Relaxed structures: C2/c CaAl4O7(100) on P42/mnm TiO2(101)

1 cell of CaAl4O7(100) on 2 of TiO2(101), with [001] along [10-1]; the film is strained by +3.5% and +0.3% in the plane and −1.4% along its normal. The learned potential PET-MAD placed the film on the substrate, for up to three pairs of terminations. DFT then relaxed up to 6 Å on each side of the interface, with the rest of the substrate held and the rest of the film rigid, and the same atoms of each slab alone.

The strained slab of C2/c CaAl4O7(100) alone (24 Al, 6 Ca and 42 O atoms), relaxed in r2SCAN+rVV10:
72
Lattice="0 5.4581 0 -9.175 0 0 0 0 30.72" pbc="T T F"
O -4.525 0.317 6.694
Ca -2.393 1.137 7.105
O -0.336 0.065 7.448
O -7.157 1.923 7.562
O -0.838 2.622 7.642
Al -5.603 1.299 7.734
Al -4.382 4.446 7.929
Al -8.727 1.489 8.078
Al -1.047 4.199 8.284
O -2.72 4.685 8.295
O -4.474 2.647 8.387
O -5.651 5.313 8.81
O -8.893 1.298 9.917
O -0.524 4.022 9.968
Al -4.029 2.627 10.262
Al -5.665 5.356 10.544
O -2.455 2.009 10.722
Al -0.755 2.457 10.82
O -4.38 4.21 10.937
Al -8.815 5.234 10.888
O -5.217 1.531 10.959
O -7.168 4.798 11.173
Ca -3.062 0.191 12.329
O -0.549 0.189 12.327
O -9.146 2.918 12.335
Ca -6.627 2.928 12.331
O -4.395 1.605 13.709
O -5.312 4.331 13.711
Al -8.87 0.704 13.785
O -7.184 1.145 13.768
Al -0.826 3.425 13.792
O -2.511 3.874 13.77
Al -5.644 0.498 14.287
Al -4.055 3.226 14.284
O -0.754 1.843 14.672
O -8.946 4.579 14.669
O -5.337 0.389 16.05
O -4.348 3.123 16.049
Al -1.048 1.736 16.436
Al -8.637 4.465 16.43
O -2.593 1.089 16.948
Al -4.277 1.542 16.925
O -7.095 3.816 16.946
Al -5.411 4.263 16.931
O -8.968 0.63 17.01
O -0.71 3.357 17.012
Ca -7.649 2.036 18.387
O -5.136 2.034 18.385
O -4.559 4.763 18.393
Ca -2.039 4.773 18.389
O -7.112 0.157 19.539
O -0.72 0.758 19.777
O -9.063 3.436 19.76
Al -5.467 5.184 19.831
Al -4.348 2.505 19.898
O -2.65 2.956 20.007
Al -8.614 5.069 20.179
Al -1.073 2.338 20.459
O -4.58 0.937 20.748
O -5.389 3.661 20.799
O -8.627 5.121 21.913
O -0.642 2.339 22.342
O -2.377 0.285 22.41
Al -4.057 0.757 22.432
Al -5.558 3.468 22.64
Al -0.718 0.536 22.795
Al -8.674 3.674 22.985
O -4.276 2.332 23.073
O -7.128 3.033 23.148
O -4.76 4.887 23.265
Ca -2.687 3.807 23.557
O -0.572 4.657 24.03
